Relaxed structures from a DFT study of these cases:
- the reaction C6H9* + H2O → hexyne + OH* at a full inhibitor layer of 3-hexyne (bound by hexyne → C6H9* + ½ H2; 2.7 per nm²) on bare Cu(111)
- H2O adsorbed on a full inhibitor layer of 3-hexyne (bound by hexyne → C6H9* + ½ H2; 2.7 per nm²) on bare Cu(111)

They can include metastable forms and reference structures, such as a clean host or a free molecule. Learned potentials proposed many of the starting structures, and made any amorphous part.

A slab (C24Cu108H38O), relaxed in r2SCAN+rVV10 with the first 54 atoms held:
171
Lattice="13.0813 0 0 -6.5407 11.3288 0 0 0 27.5" pbc="T T F"
Cu 2.907 0 6
Cu 7.267 0 6
Cu 11.628 0 6
Cu 0.727 1.259 6
Cu 5.087 1.259 6
Cu 9.448 1.259 6
Cu -1.454 2.518 6
Cu 2.907 2.518 6
Cu 7.267 2.518 6
Cu 0.727 3.776 6
Cu 5.087 3.776 6
Cu 9.448 3.776 6
Cu -1.454 5.035 6
Cu 2.907 5.035 6
Cu 7.267 5.035 6
Cu -3.634 6.294 6
Cu 0.727 6.294 6
Cu 5.087 6.294 6
Cu -1.454 7.553 6
Cu 2.907 7.553 6
Cu 7.267 7.553 6
Cu -3.634 8.811 6
Cu 0.727 8.811 6
Cu 5.087 8.811 6
Cu -5.814 10.07 6
Cu -1.453 10.07 6
Cu 2.907 10.07 6
Cu 1.454 0 8.055
Cu 5.814 0 8.055
Cu 10.174 0 8.055
Cu -0.727 1.259 8.055
Cu 3.634 1.259 8.055
Cu 7.994 1.259 8.055
Cu 1.454 2.518 8.055
Cu 5.814 2.518 8.055
Cu 10.174 2.518 8.055
Cu -0.727 3.776 8.055
Cu 3.634 3.776 8.055
Cu 7.994 3.776 8.055
Cu -2.907 5.035 8.055
Cu 1.454 5.035 8.055
Cu 5.814 5.035 8.055
Cu -0.727 6.294 8.055
Cu 3.634 6.294 8.055
Cu 7.994 6.294 8.055
Cu -2.907 7.553 8.055
Cu 1.454 7.553 8.055
Cu 5.814 7.553 8.055
Cu -5.087 8.811 8.055
Cu -0.727 8.811 8.055
Cu 3.634 8.811 8.055
Cu -2.907 10.07 8.055
Cu 1.454 10.07 8.055
Cu 5.814 10.07 8.055
Cu 2.155 1.223 10.133
Cu 6.528 1.244 10.131
Cu 10.891 1.232 10.121
Cu 0 2.509 10.096
Cu 4.37 2.494 10.086
Cu 8.738 2.486 10.109
Cu 2.168 3.75 10.072
Cu -2.166 3.765 10.116
Cu 6.542 3.793 10.095
Cu -0.009 5.022 10.135
Cu 4.324 5.036 10.12
Cu 8.693 5.031 10.091
Cu -2.18 6.262 10.091
Cu 2.165 6.276 10.075
Cu 6.515 6.293 10.099
Cu 0.005 7.525 10.099
Cu 4.366 7.538 10.115
Cu 8.709 7.541 10.077
Cu -2.17 8.814 10.074
Cu 2.178 8.816 10.064
Cu 6.531 8.777 10.123
Cu -4.346 10.075 10.09
Cu -0.014 10.087 10.112
Cu -2.167 11.323 10.104
Cu 6.521 11.305 10.083
Cu 8.695 0.014 10.163
Cu 4.382 10.055 10.155
Cu 2.907 2.497 12.08
Cu -1.45 2.566 12.125
Cu 7.271 2.568 12.083
Cu 5.068 3.771 12.089
Cu 9.417 3.818 12.071
Cu -3.595 6.283 12.11
Cu -1.453 7.549 12.079
Cu 2.879 7.56 12.068
Cu -3.619 8.775 12.076
Cu 0.739 8.813 12.074
Cu -5.751 10.038 12.072
Cu 2.892 10.039 12.102
Cu 0.7 1.189 12.17
Cu 5.077 1.35 12.211
Cu 0.753 3.675 12.157
Cu 2.827 5.014 12.167
Cu 7.232 5.082 12.198
Cu 4.982 6.206 12.21
Cu 0.745 6.388 12.198
Cu 7.379 7.536 12.177
Cu 5.09 8.767 12.245
Cu -1.491 9.966 12.189
Cu 5.121 11.215 12.232
Cu -3.591 11.317 12.2
Cu 7.258 0 12.276
Cu 9.461 1.248 12.276
Cu -1.459 5.058 12.254
C 4.344 0.003 13.682
C -0.701 1.322 13.689
C 11.035 1.344 13.736
C 0.067 4.87 13.697
C 1.41 5.026 13.661
C 6.566 6.402 13.69
C 5.601 7.369 13.727
C -0.843 11.326 13.694
C 9.806 1.345 14.38
C -1.141 4.907 14.371
H -4.32 7.959 14.401
C 5.077 8.458 14.397
C 0.349 11.194 14.389
H 9.5 3.479 14.484
H 3.997 8.513 14.505
H -1.62 3.951 14.555
H 0.288 9.053 14.623
H 7.356 0.78 14.734
H 9.489 0.388 14.788
H 0.887 2.206 14.793
H 3.226 2.227 14.779
H 3.235 4.763 14.774
H 7.948 5.193 14.808
H 5.698 4.042 14.873
H -1.149 6.992 14.892
H 2.449 7.181 14.873
H -3.091 8.692 14.854
H -3.931 11.083 14.939
C 3.634 0.117 15.026
H 0.717 0.493 15.035
C 0.143 1.42 14.954
H 8.109 2.548 15.006
C 9.202 2.57 15.015
C 2.196 5.042 14.963
C 7.024 5.748 14.989
H 6.926 9.391 15.011
H 1.818 9.781 15.115
C 0.734 9.929 15.104
C -1.573 6.049 15.244
O -3.931 8.362 15.196
H -2.658 6.159 15.263
C 5.88 9.332 15.315
H 5.461 10.338 15.339
C 3.658 1.556 15.528
H 1.777 4.293 15.648
C 5.976 4.821 15.592
C 2.139 6.426 15.601
H 4.683 1.886 15.71
H 7.267 6.547 15.701
H -2.4 10.796 15.752
H 5.074 5.376 15.855
H 1.125 6.673 15.917
H 9.524 2.661 16.062
H 0.393 9.961 16.147
H -1.104 2.652 16.239
C -0.609 1.68 16.254
H -1.237 5.887 16.277
H 5.855 8.937 16.339
H 11.713 0.919 16.444
H 3.089 1.658 16.456
H 6.357 4.339 16.495
H 2.8 6.488 16.469
H 0.09 1.673 17.093

A slab (C24Cu108H38O), relaxed in r2SCAN+rVV10 with the first 54 atoms held:
171
Lattice="13.0813 0 0 -6.5407 11.3288 0 0 0 27.5" pbc="T T F"
Cu 2.907 0 6
Cu 7.267 0 6
Cu 11.628 0 6
Cu 0.727 1.259 6
Cu 5.087 1.259 6
Cu 9.448 1.259 6
Cu -1.454 2.518 6
Cu 2.907 2.518 6
Cu 7.267 2.518 6
Cu 0.727 3.776 6
Cu 5.087 3.776 6
Cu 9.448 3.776 6
Cu -1.454 5.035 6
Cu 2.907 5.035 6
Cu 7.267 5.035 6
Cu -3.634 6.294 6
Cu 0.727 6.294 6
Cu 5.087 6.294 6
Cu -1.454 7.553 6
Cu 2.907 7.553 6
Cu 7.267 7.553 6
Cu -3.634 8.811 6
Cu 0.727 8.811 6
Cu 5.087 8.811 6
Cu -5.814 10.07 6
Cu -1.453 10.07 6
Cu 2.907 10.07 6
Cu 1.454 0 8.055
Cu 5.814 0 8.055
Cu 10.174 0 8.055
Cu -0.727 1.259 8.055
Cu 3.634 1.259 8.055
Cu 7.994 1.259 8.055
Cu 1.454 2.518 8.055
Cu 5.814 2.518 8.055
Cu 10.174 2.518 8.055
Cu -0.727 3.776 8.055
Cu 3.634 3.776 8.055
Cu 7.994 3.776 8.055
Cu -2.907 5.035 8.055
Cu 1.454 5.035 8.055
Cu 5.814 5.035 8.055
Cu -0.727 6.294 8.055
Cu 3.634 6.294 8.055
Cu 7.994 6.294 8.055
Cu -2.907 7.553 8.055
Cu 1.454 7.553 8.055
Cu 5.814 7.553 8.055
Cu -5.087 8.811 8.055
Cu -0.727 8.811 8.055
Cu 3.634 8.811 8.055
Cu -2.907 10.07 8.055
Cu 1.454 10.07 8.055
Cu 5.814 10.07 8.055
Cu 2.157 1.222 10.133
Cu 6.528 1.242 10.129
Cu 10.894 1.234 10.121
Cu 0.003 2.511 10.098
Cu 4.368 2.493 10.084
Cu 8.74 2.486 10.108
Cu -2.164 3.766 10.117
Cu 2.169 3.75 10.073
Cu 6.543 3.791 10.09
Cu -0.007 5.022 10.138
Cu 4.325 5.037 10.115
Cu 8.695 5.031 10.09
Cu -2.179 6.261 10.094
Cu 2.165 6.277 10.074
Cu 6.516 6.296 10.097
Cu 0.004 7.525 10.101
Cu 4.365 7.539 10.111
Cu 8.705 7.538 10.088
Cu -2.173 8.811 10.075
Cu 2.177 8.819 10.062
Cu 6.529 8.774 10.128
Cu -4.345 10.072 10.09
Cu -0.014 10.086 10.111
Cu -2.167 11.321 10.104
Cu 6.524 11.304 10.084
Cu 8.696 0.015 10.164
Cu 4.383 10.055 10.155
Cu 2.909 2.494 12.081
Cu -1.443 2.573 12.125
Cu 7.273 2.563 12.079
Cu 5.065 3.766 12.078
Cu 9.421 3.819 12.073
Cu -3.595 6.28 12.115
Cu -1.452 7.546 12.082
Cu 2.88 7.566 12.059
Cu -3.625 8.767 12.086
Cu 0.739 8.814 12.074
Cu -5.75 10.032 12.075
Cu 2.896 10.039 12.103
Cu 0.704 1.189 12.17
Cu 5.078 1.347 12.213
Cu 0.762 3.682 12.165
Cu 2.839 5.018 12.162
Cu 7.239 5.076 12.177
Cu 4.997 6.21 12.189
Cu 0.751 6.39 12.201
Cu 7.36 7.527 12.203
Cu 5.09 8.766 12.247
Cu -1.492 9.96 12.183
Cu 5.123 11.222 12.223
Cu -3.59 11.311 12.199
Cu 7.262 -0.001 12.274
Cu 9.465 1.25 12.278
Cu -1.449 5.059 12.261
C 5.704 0.004 13.687
C -0.693 1.33 13.687
C 11.043 1.356 13.734
C 0.095 4.878 13.718
C 1.436 5.041 13.668
C 6.495 6.324 13.713
C -2.192 11.31 13.677
C 5.651 7.373 13.772
C 9.815 1.355 14.381
C -1.123 4.91 14.373
H -4.467 7.984 14.39
C 5.038 8.451 14.376
C 0.353 11.202 14.385
H 9.485 3.489 14.479
H 3.958 8.396 14.494
H -1.597 3.951 14.557
H 0.289 9.064 14.638
H 7.366 0.788 14.72
H 3.305 4.91 14.746
H 9.501 0.397 14.791
H 0.884 2.228 14.794
H 3.199 2.177 14.798
H 6.501 4.503 14.819
H -1.148 6.996 14.898
H 2.278 7.243 14.941
H -3.922 11.024 14.934
C 3.64 0.072 15.022
H 0.738 0.512 15.026
C 0.151 1.431 14.952
H 8.124 2.54 15.044
C 9.216 2.578 15.023
C 2.245 5.085 14.959
H 7.963 5.444 14.977
C 6.87 5.526 14.958
H 6.808 9.499 15.02
H -3.247 8.557 15.058
H 1.819 9.795 15.124
C 0.736 9.943 15.112
H 5.3 10.43 15.149
C -1.579 6.05 15.239
H -2.664 6.154 15.228
O -4.134 8.242 15.268
C 5.745 9.44 15.255
C 3.644 1.506 15.54
H 1.911 4.277 15.621
C 2.071 6.435 15.648
H 4.666 1.849 15.719
H -2.381 10.75 15.738
H 1.048 6.567 16.001
H 9.565 2.68 16.06
H 0.394 9.984 16.155
C -0.599 1.673 16.256
H -1.099 2.644 16.253
H -1.27 5.887 16.28
C 6.368 6.101 16.275
H 5.282 6.222 16.264
H 5.651 9.141 16.307
H 11.727 0.907 16.441
H 3.079 1.59 16.471
H 2.748 6.534 16.499
H 6.825 7.072 16.469
H 0.102 1.661 17.094
H 6.628 5.433 17.098

A slab (C24Cu108H36), relaxed in r2SCAN+rVV10 with the first 54 atoms held:
168
Lattice="13.0813 0 0 -6.5407 11.3288 0 0 0 27.5" pbc="T T F"
Cu 2.907 0 6
Cu 7.267 0 6
Cu 11.628 0 6
Cu 0.727 1.259 6
Cu 5.087 1.259 6
Cu 9.448 1.259 6
Cu -1.454 2.518 6
Cu 2.907 2.518 6
Cu 7.267 2.518 6
Cu 0.727 3.776 6
Cu 5.087 3.776 6
Cu 9.448 3.776 6
Cu -1.454 5.035 6
Cu 2.907 5.035 6
Cu 7.267 5.035 6
Cu -3.634 6.294 6
Cu 0.727 6.294 6
Cu 5.087 6.294 6
Cu -1.454 7.553 6
Cu 2.907 7.553 6
Cu 7.267 7.553 6
Cu -3.634 8.811 6
Cu 0.727 8.811 6
Cu 5.087 8.811 6
Cu -5.814 10.07 6
Cu -1.453 10.07 6
Cu 2.907 10.07 6
Cu 1.454 0 8.055
Cu 5.814 0 8.055
Cu 10.174 0 8.055
Cu -0.727 1.259 8.055
Cu 3.634 1.259 8.055
Cu 7.994 1.259 8.055
Cu 1.454 2.518 8.055
Cu 5.814 2.518 8.055
Cu 10.174 2.518 8.055
Cu -0.727 3.776 8.055
Cu 3.634 3.776 8.055
Cu 7.994 3.776 8.055
Cu -2.907 5.035 8.055
Cu 1.454 5.035 8.055
Cu 5.814 5.035 8.055
Cu -0.727 6.294 8.055
Cu 3.634 6.294 8.055
Cu 7.994 6.294 8.055
Cu -2.907 7.553 8.055
Cu 1.454 7.553 8.055
Cu 5.814 7.553 8.055
Cu -5.087 8.811 8.055
Cu -0.727 8.811 8.055
Cu 3.634 8.811 8.055
Cu -2.907 10.07 8.055
Cu 1.454 10.07 8.055
Cu 5.814 10.07 8.055
Cu 2.157 1.224 10.132
Cu 6.523 1.238 10.133
Cu 10.892 1.235 10.119
Cu 0.002 2.518 10.103
Cu 4.367 2.499 10.095
Cu 8.734 2.486 10.109
Cu -2.167 3.764 10.122
Cu 2.167 3.755 10.072
Cu 6.537 3.786 10.089
Cu -0.008 5.023 10.141
Cu 4.326 5.039 10.117
Cu 8.686 5.03 10.094
Cu -2.175 6.257 10.088
Cu 2.165 6.281 10.08
Cu 6.52 6.298 10.099
Cu 0.009 7.525 10.101
Cu 4.371 7.54 10.124
Cu 8.711 7.541 10.09
Cu -2.171 8.807 10.063
Cu 2.18 8.816 10.063
Cu 6.53 8.779 10.113
Cu -4.343 10.07 10.08
Cu -0.011 10.082 10.104
Cu -2.166 11.327 10.097
Cu 6.52 11.311 10.08
Cu 8.693 0.013 10.164
Cu 4.381 10.055 10.156
Cu -5.744 10.052 12.045
Cu 2.901 2.499 12.087
Cu -1.443 2.573 12.137
Cu 7.263 2.557 12.084
Cu 5.057 3.778 12.1
Cu 9.415 3.815 12.077
Cu -3.599 6.277 12.096
Cu -1.452 7.545 12.066
Cu 2.89 7.568 12.073
Cu -3.609 8.775 12.09
Cu 0.745 8.817 12.076
Cu -1.491 9.962 12.146
Cu 2.893 10.037 12.108
Cu 0.702 1.205 12.17
Cu 5.072 1.358 12.235
Cu 0.762 3.7 12.172
Cu 2.841 5.024 12.158
Cu 7.225 5.067 12.184
Cu 5.012 6.214 12.211
Cu 0.745 6.394 12.217
Cu 7.38 7.558 12.186
Cu 5.117 11.217 12.221
Cu -3.595 11.318 12.186
Cu 9.46 1.252 12.264
Cu -1.455 5.047 12.261
Cu 5.096 8.769 12.253
Cu 0.711 11.322 12.277
C 5.676 0.078 13.682
C -0.704 1.296 13.679
C 11.032 1.32 13.719
C 0.078 4.98 13.75
C 1.419 5.04 13.684
C 6.54 6.314 13.69
C 5.976 7.541 13.717
C -2.214 11.207 13.656
C 9.801 1.316 14.363
C -1.164 4.972 14.366
C 5.427 8.641 14.36
C 0.293 11.175 14.403
H 9.526 3.448 14.498
H 6.093 9.482 14.547
H 7.421 0.706 14.694
H -1.536 3.992 14.659
H 3.228 5.546 14.703
H -1.379 7.091 14.694
H -0.054 9.08 14.741
H 9.471 0.355 14.75
H 0.966 0.665 14.848
H 7.938 5.115 14.789
H 3.451 7.888 14.793
H 5.685 3.965 14.856
C 2.284 5.043 14.935
H -3.945 10.753 14.856
C 0.119 1.346 14.961
H 3.127 1.904 15.018
H 0.563 2.348 15.019
H 8.126 2.527 15.026
C 9.219 2.538 15.023
C 7.018 5.671 14.987
C -2.93 11.134 14.997
C -1.736 6.148 15.115
H -2.827 6.156 15.065
H 2.56 4.005 15.154
C 4.203 8.552 15.228
H 1.566 9.614 15.185
C 0.514 9.905 15.178
H 3.749 9.537 15.352
C 5.978 4.729 15.584
H -2.403 10.405 15.625
C 3.584 1.166 15.683
H 7.263 6.465 15.704
H 4.598 1.506 15.905
H 5.079 5.273 15.879
H 1.309 6.709 15.921
H 9.553 2.615 16.067
C 1.626 5.688 16.148
H 11.961 0.05 16.184
C 12.443 1.029 16.242
H -1.442 6.11 16.172
H 4.458 8.172 16.227
H 0.195 10.03 16.221
H 11.668 1.77 16.445
H 6.38 4.229 16.47
H 0.747 5.125 16.465
H 3.014 1.134 16.615
H 2.326 5.725 16.987
H 0.047 1.018 17.092

A slab (C18Cu108H28O), relaxed in r2SCAN+rVV10 with the first 54 atoms held:
155
Lattice="13.0813 0 0 -6.5407 11.3288 0 0 0 27.5" pbc="T T F"
Cu 2.907 0 6
Cu 7.267 0 6
Cu 11.628 0 6
Cu 0.727 1.259 6
Cu 5.087 1.259 6
Cu 9.448 1.259 6
Cu -1.454 2.518 6
Cu 2.907 2.518 6
Cu 7.267 2.518 6
Cu 0.727 3.776 6
Cu 5.087 3.776 6
Cu 9.448 3.776 6
Cu -1.454 5.035 6
Cu 2.907 5.035 6
Cu 7.267 5.035 6
Cu -3.634 6.294 6
Cu 0.727 6.294 6
Cu 5.087 6.294 6
Cu -1.454 7.553 6
Cu 2.907 7.553 6
Cu 7.267 7.553 6
Cu -3.634 8.811 6
Cu 0.727 8.811 6
Cu 5.087 8.811 6
Cu -5.814 10.07 6
Cu -1.453 10.07 6
Cu 2.907 10.07 6
Cu 1.454 0 8.055
Cu 5.814 0 8.055
Cu 10.174 0 8.055
Cu -0.727 1.259 8.055
Cu 3.634 1.259 8.055
Cu 7.994 1.259 8.055
Cu 1.454 2.518 8.055
Cu 5.814 2.518 8.055
Cu 10.174 2.518 8.055
Cu -0.727 3.776 8.055
Cu 3.634 3.776 8.055
Cu 7.994 3.776 8.055
Cu -2.907 5.035 8.055
Cu 1.454 5.035 8.055
Cu 5.814 5.035 8.055
Cu -0.727 6.294 8.055
Cu 3.634 6.294 8.055
Cu 7.994 6.294 8.055
Cu -2.907 7.553 8.055
Cu 1.454 7.553 8.055
Cu 5.814 7.553 8.055
Cu -5.087 8.811 8.055
Cu -0.727 8.811 8.055
Cu 3.634 8.811 8.055
Cu -2.907 10.07 8.055
Cu 1.454 10.07 8.055
Cu 5.814 10.07 8.055
Cu 4.378 0.003 10.099
Cu 2.164 1.229 10.13
Cu 6.524 1.245 10.131
Cu 10.895 1.235 10.112
Cu 0.006 2.512 10.099
Cu 4.37 2.507 10.102
Cu 8.731 2.488 10.107
Cu -2.163 3.758 10.122
Cu 2.173 3.763 10.075
Cu 6.54 3.774 10.077
Cu -0.006 5.021 10.132
Cu 4.324 5.032 10.106
Cu 8.71 5.023 10.077
Cu -2.181 6.25 10.1
Cu 2.177 6.3 10.124
Cu 6.537 6.282 10.083
Cu 0.005 7.519 10.095
Cu 4.353 7.549 10.104
Cu 8.724 7.538 10.075
Cu -2.183 8.806 10.075
Cu 2.186 8.811 10.09
Cu 6.526 8.789 10.106
Cu -4.343 10.073 10.092
Cu -0.016 10.083 10.098
Cu 4.359 10.064 10.14
Cu 6.533 11.303 10.076
Cu 8.699 0.001 10.18
Cu 0.701 8.809 12.046
Cu 2.91 2.501 12.087
Cu -1.43 2.573 12.139
Cu 7.26 2.564 12.092
Cu 5.086 3.809 12.115
Cu 9.434 3.825 12.085
Cu 7.268 5.034 12.135
Cu 5.115 6.252 12.104
Cu 9.439 6.278 12.122
Cu -1.468 7.532 12.07
Cu 7.296 7.505 12.132
Cu -3.651 8.742 12.107
Cu -5.754 10.012 12.089
Cu 0.716 1.196 12.168
Cu 5.057 1.368 12.241
Cu 0.777 3.687 12.15
Cu 2.887 5.024 12.191
Cu 0.744 6.384 12.22
Cu 2.916 7.524 12.158
Cu 5.204 8.759 12.18
Cu -1.513 9.95 12.153
Cu 2.837 10.122 12.157
Cu 5.142 11.245 12.165
Cu -3.603 11.307 12.187
Cu 7.219 0.018 12.261
Cu 9.459 1.293 12.252
Cu -1.449 5.051 12.268
O 3.687 8.869 13.487
C 5.675 0.037 13.671
C -0.717 1.245 13.675
C 11.022 1.332 13.718
C 0.114 5.002 13.692
C 1.467 4.963 13.678
C -2.218 11.215 13.657
C 9.791 1.346 14.355
C -1.102 4.941 14.365
H 3.746 8.783 14.444
C 0.316 11.194 14.375
H 9.56 3.487 14.522
H 0.181 9.059 14.626
H 9.448 0.387 14.736
H 7.362 0.764 14.707
H -1.426 3.95 14.675
H -1.376 7.052 14.693
H 3.368 6.673 14.841
H 0.799 0.39 14.895
H 0.744 2.128 14.937
H 3.09 4.238 14.89
H -3.929 10.726 14.868
C 0.109 1.236 14.953
H 3.06 1.894 14.997
H 8.121 2.592 14.972
C 9.213 2.572 15.012
C 2.205 4.868 15.009
C -2.926 11.139 15.002
C -1.67 6.099 15.141
H 1.726 9.746 15.13
C 0.648 9.924 15.106
H -2.761 6.068 15.169
C 2.634 6.237 15.524
H 1.78 6.918 15.589
H -2.375 10.437 15.641
C 3.55 1.181 15.665
H 1.544 4.384 15.741
H 4.554 1.557 15.871
H 9.508 2.614 16.069
H 0.294 9.972 16.144
H -1.301 6.078 16.176
H 11.755 0.296 16.283
C 12.401 1.176 16.253
H 11.772 2.059 16.38
H 3.089 6.15 16.513
H 2.991 1.142 16.603
H 0.002 1.125 17.104
